Relaxed structures from a DFT study of an O vacancy near the interface of amorphous HfO2 on amorphous In2O3

They can include metastable forms and reference structures, such as a clean host or a free molecule. Learned potentials proposed many of the starting structures, and made any amorphous part.

A periodic cell (Hf80In104O315, charge +1, net moment 1 μB), relaxed in HSE06:
499
Lattice="11 11 0 -11 11 0 0 0 26.2338" pbc="T T T"
O -0.137 9.488 0.024
Hf -3.295 8.117 0.235
Hf 7.712 8.124 0.248
Hf -5.384 5.472 0.341
O -1.489 7.171 0.298
O -5.241 9.442 0.315
O 5.79 9.465 0.282
O -1.477 18.173 0.31
O -0.029 4.533 0.376
O -0.022 15.531 0.403
Hf -5.451 16.51 0.354
In 1.779 5.654 0.524
O 3.855 6.459 0.527
In 1.811 16.635 0.519
O 3.906 17.416 0.482
In -1.194 11.219 0.642
O 1.017 11.833 0.586
O -9.976 11.869 0.564
In 9.808 11.224 0.663
O -3.29 11.845 0.748
O 7.703 11.866 0.747
O 2.676 3.661 1.02
O 2.69 14.651 0.988
O -8.287 9.719 1.08
O 2.725 9.668 1.122
In -6.858 8.274 1.326
In 0.701 2.901 1.45
In 4.258 8.305 1.385
In -5.297 11.336 1.408
In 5.69 11.349 1.39
In 0.732 13.88 1.42
O -4.44 7.071 1.595
O 6.475 7.153 1.636
O -7.239 12.284 1.613
O 3.746 12.272 1.598
O 8.631 9.338 1.695
O -2.362 9.351 1.681
In -0.214 19.279 1.824
In -0.284 8.302 1.896
O -1.133 12.954 1.931
O -1.134 1.941 1.954
In 7.904 13.841 2.03
In -3.09 13.865 2.043
O 1.596 18.204 2.017
O 1.445 7.127 2.079
O -5.47 15.634 2.142
O 5.547 15.613 2.132
In -8.913 11.173 2.431
In 2.082 11.146 2.454
O -4.914 13.03 2.624
O 6.064 13.02 2.627
In -6.827 14.084 2.697
In 4.161 14.084 2.679
O 0.879 4.637 2.907
O 0.984 15.728 2.89
O -2.768 15.744 2.984
O 0.249 21.086 2.972
O 0.221 10.108 3.074
O -2.808 4.673 3.153
O 5.57 10.185 3.226
O 1.268 1.896 3.339
O -6.729 7.546 3.335
In 7.44 9.264 3.347
O -5.352 10.243 3.299
O 1.316 12.939 3.3
In -4.602 6.036 3.442
O 4.198 7.554 3.365
In -3.483 9.285 3.372
In -4.491 16.951 3.454
In -0.88 5.362 3.644
In -0.872 16.266 3.583
O -0.817 18.385 3.71
In 2.359 6.433 3.772
O -0.981 7.45 3.75
In 2.35 17.425 3.763
In -0.788 1.436 4.02
In -0.761 12.47 3.962
O 8.193 12.999 4.069
O -2.789 13.077 4.125
O 3.449 15.553 4.147
O 3.405 4.521 4.167
O -3.82 7.643 4.462
O 7.244 7.588 4.451
O -8.313 10.552 4.503
O 2.651 10.557 4.52
In -4.686 12.016 4.58
In 6.267 12.001 4.569
O -6.681 13.053 4.648
O 4.278 13.081 4.63
In 1.551 14.607 4.648
In 1.505 3.574 4.654
In -6.739 9.077 4.813
In 4.221 9.084 4.822
O -0.591 14.441 4.792
O -0.649 3.389 4.924
O 7.835 10.521 4.916
In 0.81 20.524 4.916
In 0.782 9.585 5.044
O -3.102 10.523 4.968
O 2.251 19.015 5.245
In -2.9 3.723 5.262
O 2.252 8.016 5.305
O -4.706 5.136 5.385
O -4.67 16.092 5.441
O 1.138 5.57 5.507
In -1.948 18.521 5.485
In -2.729 14.606 5.58
O 1.256 16.585 5.573
O -1.856 5.5 5.664
In -2.063 7.528 5.654
O 10.644 11.222 5.683
O -0.313 11.471 5.696
O -1.804 16.499 5.676
In -6.269 14.767 5.805
In 4.715 14.803 5.796
O 5.071 10.818 6.116
In -7.822 11.88 6.14
In 3.179 11.917 6.117
O -5.921 10.782 6.204
O -4.368 13.461 6.226
O 6.611 13.532 6.151
O 1.747 2.454 6.38
O 1.788 13.556 6.416
O 4.877 8.068 6.547
O -0.649 8.901 6.461
O -6.375 8.009 6.62
In 8.875 10.45 6.691
In -2.021 10.552 6.693
In 2.381 6.644 6.94
In -0.363 4.806 6.956
In -0.242 15.945 7.008
In 2.583 17.75 6.981
O 8.304 8.453 7.13
O 4.033 5.3 7.168
In 5.881 6.342 7.196
In -5.022 6.406 7.177
O -3.425 7.905 7.189
O 4.146 16.28 7.237
O 4.173 13.431 7.445
O -1.38 14.128 7.431
In 0.323 12.592 7.536
O -6.841 13.432 7.46
In 0.307 1.542 7.583
O -1.287 3.021 7.629
O 1.874 10.918 7.594
O -9.094 10.945 7.732
In 5.738 9.513 7.832
In -5.298 9.404 7.889
In -5.04 12.417 7.863
In 5.999 12.544 7.851
O 1.445 4.957 8.107
O -3.61 10.811 8.091
O 7.37 10.958 8.073
O 1.562 16.055 8.147
O -1.012 6.359 8.253
O -0.886 17.455 8.298
O 10.131 10.99 8.352
O -0.882 11.119 8.402
O 1.599 7.672 8.524
O -3.742 16.233 8.514
O 1.655 18.727 8.546
In 2.924 3.655 8.589
O -3.766 5.187 8.629
In 0.384 9.329 8.581
In 2.951 14.655 8.58
In 0.529 20.393 8.793
O 6.197 7.745 8.893
O 4.701 11.036 8.93
O -6.288 11.045 9.038
In -2.63 18.287 9.005
In -2.75 7.182 9.077
O -5.086 7.722 9.105
O 1.487 2.212 9.4
In -2.285 3.531 9.421
O 1.524 13.176 9.363
In -2.272 14.476 9.358
In 0.582 6.088 9.641
In 2.681 11.369 9.569
O -4.38 13.443 9.566
O 6.616 13.429 9.624
O -1.421 8.863 9.682
In -8.289 11.462 9.691
In 0.692 17.073 9.739
O -1.318 19.893 9.776
In -2.377 10.809 10.028
In 8.65 10.803 10.007
O -0.518 15.334 9.962
O 4.081 4.346 10.095
In -4.919 15.52 10.133
O -0.608 4.456 10.199
O 4.035 15.201 10.209
In 6.022 15.494 10.201
O 1.42 9.964 10.378
O -9.526 10.055 10.565
O -1.691 12.803 10.62
O -1.662 1.797 10.655
O 6.703 9.967 10.652
In 5.654 11.767 10.793
O -4.362 10.056 10.856
In -5.397 11.909 10.87
In 0.365 2.907 11.136
In 5.768 8.032 11.082
In 0.413 13.918 11.125
O -3.043 18.32 11.114
O -3.07 7.323 11.165
O 3.658 7.496 11.161
In -5.348 8.017 11.159
O -7.44 7.445 11.279
O 3.694 12.041 11.285
O -3.155 15.271 11.278
O -3.203 4.244 11.352
O 0.501 7.156 11.406
O -7.351 12.304 11.362
O 1.656 15.807 11.533
O 0.471 18.191 11.456
O 1.735 4.705 11.591
O -5.273 5.922 11.725
O 5.775 5.953 11.652
In -1.286 8.273 11.799
In 2.037 8.6 11.8
In -1.308 19.275 11.849
In 3.7 5.477 11.92
In 2.001 19.591 11.948
In 3.644 16.438 11.98
O -1.996 10.264 12.086
O 9.008 10.28 12.092
In -2.672 13.607 12.429
O 6.756 12.12 12.459
O -4.238 12.239 12.493
In 8.266 13.57 12.462
O 0.96 1.593 12.736
In -3.34 5.895 12.724
In -3.317 16.893 12.69
O 1.146 12.776 12.769
O -0.756 3.682 12.926
In 0.228 5.508 12.886
O -0.767 14.697 12.853
In 3.198 13.129 12.958
In 0.235 16.535 12.998
O 5.842 8.717 13.129
In -7.965 13.349 13.105
O 4.419 14.724 13.123
O -6.492 14.763 13.085
O -5.186 8.675 13.173
In -3.892 10.281 13.156
O 0.196 9.001 13.294
In 7.218 10.253 13.307
In 10.514 11.033 13.291
O 0.191 20.085 13.314
O -1.489 6.779 13.371
O -1.504 17.786 13.388
O 3.111 9.074 13.503
O -7.873 9.129 13.584
In -0.816 10.759 13.721
O -1.695 12.596 14.017
O 9.265 12.559 14.027
O 3.965 6.128 14.107
O 1.666 3.856 14.237
O 7.162 14.43 14.18
O -3.757 14.471 14.18
O 3.986 17.119 14.18
O 1.476 15.138 14.31
Hf 0.184 13.663 14.544
O -4.269 17.018 14.526
Hf 0.121 2.662 14.623
O -4.256 5.982 14.577
O 3.691 11.976 14.589
O -7.325 12.062 14.608
O 0.775 6.358 14.729
Hf -6.48 8.136 14.739
Hf 4.523 8.103 14.671
O -2.204 9.331 14.656
O 8.726 9.285 14.717
O 0.817 17.585 14.733
In 2.24 10.419 14.77
Hf -5.545 15.32 14.784
Hf 5.39 15.329 14.812
In -8.726 10.499 14.855
O 0.508 0.576 15.131
Hf -0.53 7.935 15.136
O -4.081 11.337 15.131
O 0.535 11.542 15.123
O 6.9 11.362 15.174
Hf -0.534 19.091 15.155
Hf 2.47 5.497 15.503
Hf 2.423 16.564 15.532
Hf -3.021 13.21 15.624
Hf 7.934 13.211 15.636
O -1.334 3.621 15.677
O 1.195 8.819 15.696
O -1.292 14.604 15.663
O -4.771 8.429 15.797
O 6.159 8.41 15.804
O 1.212 19.928 15.752
O 3.643 3.878 15.925
O 3.581 14.894 15.925
O -7.096 9.797 16.075
O 3.834 9.754 16.06
Hf 4.92 11.617 16.21
Hf -6.046 11.652 16.198
O -1.787 6.499 16.261
O 3.347 7.194 16.294
O -5.064 13.61 16.257
O 5.89 13.604 16.284
O -1.755 17.537 16.257
O 3.352 18.249 16.342
Hf -3.853 6.821 16.449
Hf -3.829 17.85 16.414
Hf -2.928 10.041 16.496
Hf 8.093 10.087 16.515
O 0.897 2.467 16.622
O -1.826 11.782 16.565
O 9.146 11.84 16.61
O 0.944 13.449 16.564
O -5.3 5.357 16.705
O -5.254 16.363 16.67
O -0.991 9.253 16.881
O -0.949 20.384 16.932
Hf -1.618 4.723 17.308
Hf -1.592 15.741 17.269
Hf 0.098 0.785 17.413
O 1.778 5.068 17.359
Hf 2.29 8.543 17.355
Hf 0.122 11.81 17.401
O 1.743 16.088 17.379
Hf 2.263 19.557 17.406
O -2.975 3.226 17.498
O -4.728 10.73 17.479
O 6.242 10.702 17.484
O -2.946 14.235 17.477
Hf 2.59 3.139 17.647
O -7.324 12.187 17.628
O 3.655 12.168 17.63
Hf 2.575 14.158 17.636
O -3.205 8.353 17.774
O 7.823 8.375 17.751
O -9.47 10.446 17.907
O 1.493 10.416 17.882
Hf -4.743 15 17.989
Hf 6.23 14.986 18.008
O 0.686 7.485 18.117
O 0.66 18.507 18.13
O -3.346 16.624 18.235
O -3.36 5.609 18.252
O 4.395 14.44 18.564
O -6.583 14.46 18.56
O -0.372 4.456 18.781
Hf -1.066 8.602 18.822
O -2.502 10.356 18.811
O 8.477 10.373 18.836
O -0.386 15.454 18.776
Hf -1.083 19.619 18.836
O 1.501 12.694 18.939
O 1.513 1.697 18.957
O -0.912 12.555 19.037
O -0.904 1.551 19.058
Hf -4.424 9.675 19.127
Hf 6.569 9.669 19.132
O -7.814 9.071 19.204
O 3.183 9.054 19.174
Hf 1.223 5.833 19.351
O 5.84 7.839 19.39
O -5.172 7.851 19.397
Hf -8.064 11.176 19.382
Hf 2.92 11.158 19.371
Hf 1.201 16.834 19.363
O 2.146 3.905 19.634
O 3.151 6.287 19.583
O 2.13 14.907 19.635
O 3.126 17.306 19.567
O -1.957 7.19 19.912
O -6.019 10.737 19.916
O 4.965 10.713 19.924
O -1.969 18.201 19.919
Hf 0.251 2.931 20.138
Hf 0.238 13.933 20.13
O -4.85 15.459 20.082
O 6.13 15.454 20.089
Hf -3.863 6.396 20.221
Hf -3.861 17.389 20.221
O -0.498 9.894 20.256
O -0.505 20.901 20.264
Hf -2.041 11.575 20.429
Hf 8.95 11.588 20.448
Hf -6.985 7.687 20.513
Hf 4.025 7.689 20.512
Hf -6.894 14.672 20.528
Hf 4.088 14.655 20.531
O 0.484 7.421 20.627
O -3.778 12.784 20.621
O 7.213 12.789 20.63
O 0.472 18.426 20.636
O -7.326 12.706 20.8
O 3.67 12.69 20.786
O -3.799 10.229 21.058
O 7.186 10.232 21.071
O 0.289 4.901 21.178
O -9.07 10.747 21.218
O 1.929 10.739 21.212
O 0.278 15.901 21.177
O -2.578 5.122 21.295
O -1.398 13.45 21.348
O -2.571 16.122 21.3
O -1.395 2.454 21.36
O -5.538 6.642 21.492
O 5.469 6.649 21.508
Hf -5.357 11.767 21.545
Hf 5.627 11.764 21.541
Hf 0.841 9.084 21.733
Hf 0.838 20.093 21.734
Hf -1.095 6.515 21.838
Hf -3.555 14.481 21.846
Hf -1.105 17.522 21.844
Hf 7.432 14.489 21.852
O 1.107 2.462 21.993
O 3.206 4.705 21.992
O -3.212 7.568 22.018
O 2.775 8.073 22.042
O 1.102 13.46 21.986
O 3.19 15.701 21.983
O -3.205 18.563 22.028
O 2.762 19.073 22.042
O -5.618 13.845 22.151
O 5.368 13.843 22.154
O -1.673 11.093 22.381
O 9.324 11.098 22.395
O -0.994 8.495 22.643
O -0.999 19.503 22.649
O -6.735 10.928 22.74
O 4.26 10.934 22.745
Hf -8.507 12.071 22.807
Hf 2.475 12.058 22.814
Hf -2.957 9.537 22.893
Hf 8.036 9.537 22.895
Hf 1.328 4.434 23.006
Hf 1.317 15.43 23.001
O -4.562 4.786 23.2
O 0.689 6.455 23.168
O -4.55 15.781 23.208
O 0.671 17.452 23.171
Hf -0.763 1.759 23.296
Hf -0.77 12.754 23.288
Hf -4.577 6.815 23.367
Hf 6.447 6.804 23.388
O -4.218 11.307 23.53
O 6.788 11.308 23.541
O -2.786 13.757 23.524
O 8.214 13.776 23.535
O -4.861 8.841 23.638
O 6.135 8.835 23.627
Hf -6.565 15.388 23.634
Hf 4.423 15.391 23.627
O 1.134 9.021 23.831
O -10.164 11.579 23.825
O 0.821 11.58 23.82
O -7.996 13.817 23.826
O 2.997 13.808 23.819
O 1.128 20.017 23.828
O -1.72 6.239 23.918
O -1.74 17.238 23.932
O 4.511 17.439 23.929
O -0.231 3.625 23.986
O 4.534 6.428 23.969
Hf 2.597 7.302 24.005
O -0.233 14.62 23.994
Hf 2.586 18.304 24.003
O 2.487 5.213 24.512
Hf 5.009 10.291 24.547
O 2.483 16.207 24.504
Hf -5.991 10.3 24.551
Hf -0.544 7.854 24.696
Hf -0.546 18.851 24.69
O -2.431 8.981 24.801
O 8.55 8.967 24.807
O -7.522 8.923 24.921
O 3.493 8.915 24.921
O 3.131 11.43 24.88
O -7.853 11.453 24.867
O -1.639 12.095 25.03
O 9.363 12.108 25.042
Hf -3.564 12.736 25.111
Hf 7.431 12.737 25.102
In -1.595 4.674 25.288
In -1.587 15.668 25.302
O -4.126 6.567 25.38
O -4.133 17.559 25.423
Hf 1.754 10.101 25.549
Hf -9.265 10.153 25.51
O -6.034 14.891 25.539
O 4.979 14.876 25.514
O 1.252 7.335 25.603
O -5.518 12.111 25.604
O 5.476 12.116 25.591
O 1.234 18.308 25.601
In 3.549 13.238 25.874
In -7.463 13.252 25.893
O -3.166 3.591 26.206
O -3.14 14.555 26.191
O -0.145 20.505 26.223

A periodic cell (Hf80In104O315), relaxed in HSE06:
499
Lattice="11 11 0 -11 11 0 0 0 26.2338" pbc="T T T"
O -0.158 20.481 0.078
O -1.501 7.147 0.311
Hf -3.287 8.094 0.258
Hf 7.669 8.116 0.285
O 5.735 9.4 0.303
O -5.216 9.474 0.304
O -0.007 15.461 0.261
Hf 5.43 16.534 0.328
O -1.514 18.173 0.324
O -0.016 4.472 0.382
Hf -5.374 16.437 0.365
In 1.789 5.588 0.487
O 3.894 6.343 0.453
O 0.995 11.839 0.545
In -1.223 11.197 0.637
In 9.815 11.235 0.629
O -9.961 11.815 0.602
O 3.724 17.455 0.64
O -3.302 11.84 0.728
O 7.73 11.802 0.729
In 1.642 16.673 0.774
O 2.695 3.617 1
O 2.717 14.606 1.032
O 2.588 9.697 1.06
In 4.032 8.267 1.151
O -8.301 9.642 1.172
In -6.722 8.322 1.398
In -5.288 11.344 1.42
In 0.702 13.849 1.375
In 0.739 2.866 1.48
In 5.771 11.251 1.471
O 6.62 6.975 1.619
O -4.599 7.172 1.631
O -7.235 12.248 1.643
O 3.798 12.197 1.626
O -2.366 9.327 1.705
O 8.524 9.319 1.768
In -0.251 8.285 1.887
O -1.141 12.901 1.929
O -1.109 1.909 1.955
O 1.456 7.1 1.982
In 7.944 13.822 2.041
In -0.439 19.369 1.982
In -3.07 13.851 2.056
O -5.406 15.547 2.142
O 5.542 15.635 2.099
O 1.223 18.156 2.314
In -8.917 11.125 2.499
In 2.099 11.144 2.459
O 6.111 13.01 2.611
O -4.89 12.995 2.654
In -6.808 14.059 2.725
In 4.201 14.065 2.668
O 0.836 15.591 2.738
O 0.974 4.649 2.905
O -2.703 4.697 2.973
O -2.645 15.685 3.022
O 4.019 7.647 3.132
O 0.271 10.069 3.072
O 0.191 21.147 3.162
O -5.361 10.23 3.31
O 1.31 12.903 3.299
O 1.329 1.893 3.35
In -4.384 5.921 3.392
O -6.852 7.695 3.4
In -3.507 9.264 3.391
O 5.762 10.195 3.365
In -4.344 16.866 3.409
In -0.832 5.285 3.629
In 7.649 8.972 3.628
In 2.336 6.427 3.722
O -0.902 7.384 3.73
In -0.816 16.442 3.698
O -1.466 18.538 3.733
In 2.41 17.551 3.897
In -0.756 1.343 3.995
In -0.743 12.483 3.973
O -2.766 13.04 4.126
O 8.235 13.01 4.111
O 3.458 4.529 4.156
O 3.407 15.614 4.165
O -3.738 7.575 4.437
O 2.757 10.57 4.531
In 1.536 14.632 4.542
O 6.483 7.577 4.582
In 4.34 9.029 4.642
O -8.359 10.575 4.601
In -4.658 12.023 4.618
In 6.365 11.982 4.591
O 4.335 13.138 4.616
In 1.565 3.577 4.676
O -6.645 13.087 4.701
O -0.58 3.351 4.817
In -6.737 9.166 4.886
O -0.589 14.427 4.87
In 0.871 9.581 5.036
O -3.111 10.485 4.992
O 7.963 10.48 4.973
O 2.266 7.994 5.229
O 0.921 16.688 5.249
In 0.778 20.58 5.152
O -4.494 15.956 5.338
O -4.608 5.11 5.359
In -2.664 3.57 5.538
O 1.244 5.556 5.549
In -2.716 14.64 5.516
O 2.314 19.043 5.457
In -1.957 7.509 5.61
O -1.762 5.468 5.674
O -0.267 11.45 5.681
O -1.808 16.573 5.708
O 10.628 11.341 5.787
In -6.202 14.849 5.833
In 4.781 14.843 5.779
In 3.232 11.969 6.107
In -1.204 18.551 6.05
O -5.913 10.809 6.22
In -7.789 11.944 6.176
O 6.682 13.536 6.214
O 5.199 11.041 6.296
O -4.298 13.434 6.255
O -0.583 8.9 6.446
O 1.797 13.643 6.373
O 1.773 2.502 6.451
In 6.162 6.754 6.592
O 4.647 8.281 6.59
O -6.266 8.069 6.671
In -1.973 10.531 6.678
In 8.84 10.31 6.776
In 2.642 6.771 6.943
In -0.196 15.82 6.913
In -0.204 4.938 7.011
O 4.367 5.557 6.988
O 7.969 8.128 7.017
In -4.878 6.429 7.083
O -3.31 7.905 7.159
O 4.249 16.372 7.209
In 2.831 17.95 7.177
O 4.19 13.521 7.433
In 0.261 1.547 7.525
O -1.321 3.127 7.489
In 0.352 12.598 7.489
O -6.795 13.505 7.481
O -1.314 14.097 7.482
O 1.927 11.01 7.623
O -9.107 10.935 7.733
In -5.223 9.447 7.947
In -5.001 12.465 7.897
In 5.978 12.512 7.852
In 5.584 9.563 7.956
O 1.624 16.182 7.98
O 1.652 5.053 8.116
O -3.567 10.839 8.082
O -0.831 17.574 8.073
O 7.362 10.872 8.172
O -0.879 6.442 8.3
O 10.088 11.021 8.383
O -0.84 11.116 8.389
O 1.706 7.73 8.52
In 2.947 14.721 8.533
O -3.674 5.209 8.596
In 0.427 9.327 8.579
O -3.532 16.207 8.614
In 2.904 3.577 8.662
O 1.734 18.818 8.678
In 0.496 20.444 8.81
O 6.126 7.825 8.97
O -6.275 11.067 9.035
In -2.726 18.216 8.995
In -2.672 7.205 9.071
O -4.994 7.732 9.101
O 4.651 11.117 9.073
O 1.5 13.284 9.341
O 1.468 2.172 9.404
In -2.269 3.56 9.372
In -2.263 14.563 9.356
In 2.631 11.476 9.647
O -4.379 13.457 9.617
O 6.593 13.464 9.615
In 0.689 17.153 9.614
In 0.741 6.101 9.68
O -1.387 8.891 9.677
In -8.284 11.437 9.693
O -1.381 19.864 9.695
O -0.507 4.405 10.024
In -2.347 10.843 9.99
In 8.577 10.825 10.025
O -0.51 15.482 9.952
O 4.1 4.341 10.097
O 4.056 15.35 10.115
In -4.908 15.605 10.059
In 6.057 15.553 10.146
O 1.401 10.02 10.422
O -1.679 1.834 10.622
O -9.565 10.085 10.59
O -1.645 12.876 10.618
O -4.311 10.073 10.807
O 6.632 10.072 10.851
In -5.369 11.908 10.896
In 5.565 11.918 10.894
In 0.349 2.908 11.128
In 5.726 8.062 11.086
In 0.368 13.968 11.084
O -3.051 18.345 11.12
O -3.034 7.35 11.162
O 3.625 7.495 11.196
In -5.286 8.054 11.155
O -3.156 4.297 11.309
O -7.397 7.481 11.263
O -3.17 15.296 11.32
O 0.513 7.184 11.417
O -7.339 12.285 11.359
O 3.593 12.26 11.365
O 0.481 18.187 11.393
O 1.724 4.759 11.539
O 1.699 15.768 11.539
O 5.764 5.972 11.64
O -5.234 5.952 11.702
In -1.263 8.301 11.789
In 2.041 8.632 11.829
In -1.301 19.28 11.801
In 3.71 5.471 11.923
In 3.687 16.463 11.947
In 2.016 19.592 11.92
O -1.937 10.312 12.039
O 9.036 10.29 12.059
In -2.697 13.636 12.439
In 8.293 13.626 12.44
O -4.2 12.203 12.516
O 6.773 12.211 12.492
O 0.965 1.61 12.74
In -3.312 5.922 12.715
O 0.952 12.632 12.711
In -3.336 16.925 12.687
O -0.746 3.715 12.886
In 0.258 5.537 12.914
O -0.743 14.724 12.86
In 0.239 16.55 12.904
In -7.958 13.31 13.104
In 3.024 13.315 13.093
O 4.473 14.75 13.095
O -6.521 14.754 13.096
O -5.156 8.723 13.17
O 5.847 8.687 13.156
In -3.767 10.274 13.222
In 7.188 10.274 13.215
O 0.218 9.082 13.265
In -0.478 11.032 13.295
In 10.508 11.007 13.313
O 0.206 20.058 13.283
O -1.465 6.814 13.365
O -1.488 17.808 13.364
O 3.126 9.118 13.521
O -7.872 9.119 13.573
O -1.704 12.593 14.006
O 9.292 12.582 14.001
O 3.979 6.127 14.125
O 3.986 17.124 14.148
O 1.638 3.908 14.219
O -3.787 14.466 14.19
O 7.214 14.48 14.176
O 1.642 14.92 14.214
O -4.259 17.013 14.537
Hf 0.131 2.664 14.61
O -4.259 6.021 14.552
O -7.345 12.04 14.621
O 3.654 12.043 14.604
Hf 0.133 13.679 14.594
O 0.792 6.434 14.722
Hf -6.465 8.125 14.712
Hf 4.527 8.12 14.681
O -2.251 9.303 14.658
O 8.756 9.29 14.679
O 0.796 17.442 14.704
In 2.259 10.454 14.813
Hf -5.567 15.331 14.789
Hf 5.425 15.338 14.788
In -8.739 10.455 14.867
O 0.512 0.551 15.123
Hf -0.555 8.043 15.101
O 6.908 11.355 15.137
O 0.528 11.576 15.111
Hf -0.55 19.042 15.12
O -4.087 11.357 15.154
Hf 2.453 5.521 15.503
Hf 2.45 16.528 15.509
Hf -3.043 13.204 15.619
Hf 7.946 13.209 15.612
O -1.312 3.632 15.661
O 1.197 8.859 15.696
O -1.306 14.643 15.654
O 1.208 19.835 15.724
O -4.806 8.426 15.817
O 6.171 8.413 15.813
O 3.623 3.882 15.918
O 3.617 14.891 15.923
O -7.116 9.771 16.082
O 3.87 9.773 16.05
Hf -6.055 11.635 16.206
Hf 4.932 11.635 16.192
O -1.755 17.538 16.25
O -1.775 6.526 16.251
O 3.335 7.21 16.3
O -5.081 13.605 16.271
O 5.91 13.609 16.253
O 3.35 18.211 16.319
Hf -3.84 6.837 16.437
Hf -3.835 17.845 16.417
Hf -2.912 10.061 16.479
Hf 8.097 10.076 16.477
O 0.909 2.444 16.597
O -1.838 11.815 16.585
O 9.15 11.835 16.582
O 0.907 13.472 16.593
O -5.277 5.362 16.684
O -5.267 16.364 16.677
O -0.978 9.305 16.887
O -0.943 20.377 16.909
Hf -1.614 4.742 17.287
Hf -1.599 15.749 17.285
Hf 0.098 0.764 17.398
O 1.76 5.063 17.35
Hf 2.258 8.535 17.364
Hf 0.108 11.797 17.393
O 1.759 16.082 17.36
Hf 2.27 19.522 17.4
O -2.966 3.237 17.468
O -4.738 10.713 17.48
O 6.262 10.721 17.466
O -2.949 14.239 17.471
Hf 2.587 3.131 17.634
O -7.324 12.176 17.635
O 3.666 12.171 17.623
Hf 2.581 14.151 17.639
O 7.835 8.373 17.738
O -3.194 8.363 17.763
O -9.461 10.42 17.863
O 1.507 10.424 17.87
Hf -4.749 14.995 17.988
Hf 6.242 14.995 17.994
O 0.664 7.484 18.117
O -3.344 16.623 18.233
O 0.66 18.496 18.153
O -3.358 5.617 18.25
O 4.407 14.44 18.556
O -6.59 14.458 18.55
O -0.382 4.444 18.765
Hf -1.093 8.597 18.817
O -2.514 10.356 18.819
O 8.488 10.364 18.821
O -0.379 15.45 18.775
Hf -1.087 19.62 18.824
O 1.506 1.67 18.942
O 1.509 12.688 18.934
O -0.907 1.53 19.039
O -0.903 12.537 19.044
Hf -4.428 9.656 19.121
Hf 6.573 9.668 19.11
O -7.828 9.044 19.208
O 3.179 9.053 19.162
Hf 1.21 5.819 19.347
O -5.175 7.833 19.425
O 5.844 7.836 19.362
Hf -8.074 11.147 19.379
Hf 2.925 11.153 19.365
Hf 1.207 16.83 19.38
O 2.138 3.889 19.615
O 3.131 6.295 19.564
O 2.14 14.9 19.625
O 3.128 17.306 19.593
O -1.99 7.199 19.921
O -6.03 10.704 19.92
O 4.969 10.699 19.915
O -1.954 18.198 19.918
Hf 0.244 2.912 20.119
Hf 0.247 13.92 20.129
O -4.847 15.443 20.078
O 6.128 15.454 20.087
O -0.509 9.879 20.25
Hf -3.853 17.39 20.22
Hf -3.884 6.385 20.252
O -0.499 20.877 20.27
Hf -2.048 11.566 20.433
Hf 8.951 11.564 20.437
Hf 4.022 7.688 20.492
Hf -6.898 14.64 20.521
Hf 4.104 14.633 20.529
O 0.46 7.404 20.62
Hf -6.994 7.684 20.559
O -3.786 12.766 20.625
O 7.212 12.766 20.613
O 0.499 18.407 20.68
O -7.326 12.678 20.783
O 3.666 12.671 20.79
O -3.811 10.206 21.061
O 7.193 10.207 21.057
O 0.282 4.881 21.157
O -9.064 10.71 21.224
O 1.92 10.724 21.2
O 0.288 15.893 21.172
O -1.398 2.435 21.338
O -2.575 5.102 21.291
O -1.398 13.434 21.344
O -2.568 16.113 21.294
O 5.469 6.649 21.47
Hf -5.37 11.747 21.545
Hf 5.643 11.732 21.549
O -5.556 6.642 21.556
Hf 0.826 9.072 21.72
Hf -1.111 6.502 21.836
Hf -3.569 14.478 21.837
Hf 7.436 14.462 21.844
Hf 0.844 20.066 21.784
Hf -1.103 17.513 21.865
O 1.104 2.44 21.974
O 3.191 4.669 21.969
O -3.218 7.537 22.04
O 2.756 8.063 22.019
O 1.113 13.442 21.974
O 3.212 15.677 21.973
O -3.207 18.551 22.028
O -5.627 13.826 22.143
O 5.379 13.812 22.144
O 2.771 19.043 22.113
O -1.683 11.073 22.382
O 9.312 11.079 22.385
O -1.011 8.481 22.648
O 4.253 10.898 22.735
O -0.995 19.487 22.675
O -6.744 10.919 22.753
Hf -8.528 12.041 22.821
Hf 2.491 12.052 22.799
Hf -2.978 9.518 22.893
Hf 8.039 9.518 22.908
Hf 1.313 4.41 22.98
Hf 1.322 15.421 23.002
O 0.661 6.431 23.147
O -4.56 4.764 23.191
O -4.57 15.779 23.182
O 0.663 17.425 23.209
Hf -0.773 1.738 23.277
Hf -0.777 12.738 23.28
Hf -4.546 6.777 23.427
Hf 6.411 6.805 23.372
O -4.222 11.286 23.535
O 6.765 11.289 23.52
O 8.204 13.73 23.511
O -2.803 13.757 23.521
O -4.882 8.813 23.635
O 6.123 8.831 23.62
Hf -6.583 15.373 23.628
Hf 4.417 15.364 23.636
O 1.121 9.002 23.816
O -10.187 11.547 23.8
O 0.827 11.568 23.818
O -7.999 13.783 23.823
O 3.022 13.775 23.824
O -1.755 6.215 23.933
O 4.488 6.427 23.883
O -0.262 14.608 23.928
O -1.754 17.23 23.934
O 1.123 19.974 23.905
O -0.241 3.608 23.966
Hf 2.572 7.287 23.982
O 4.562 17.395 24.102
Hf 2.575 18.253 24.092
O 2.475 5.187 24.481
O 2.512 16.176 24.458
Hf -6.005 10.271 24.56
Hf 5.004 10.286 24.553
Hf -0.558 7.825 24.697
O -2.479 8.937 24.808
O 8.546 8.965 24.821
Hf -0.57 18.825 24.752
O -7.882 11.404 24.895
O 3.146 11.421 24.864
O -7.509 8.887 24.987
O 3.47 8.88 24.964
O -1.653 12.093 25.022
O 9.366 12.079 25.012
Hf -3.588 12.728 25.102
Hf 7.434 12.714 25.114
In -1.585 4.639 25.301
In -1.619 15.631 25.254
O -4.18 17.576 25.385
O -4.142 6.52 25.459
Hf 1.686 10.162 25.496
O -6.014 14.852 25.504
O 4.979 14.862 25.535
O 1.22 7.268 25.569
Hf -9.252 10.087 25.6
O -5.536 12.097 25.597
O 5.497 12.063 25.625
O 1.222 18.261 25.68
In -7.453 13.215 25.894
In 3.579 13.201 25.912
O -3.096 3.49 26.186
O -0.179 9.473 26.222
O -3.18 14.564 26.195
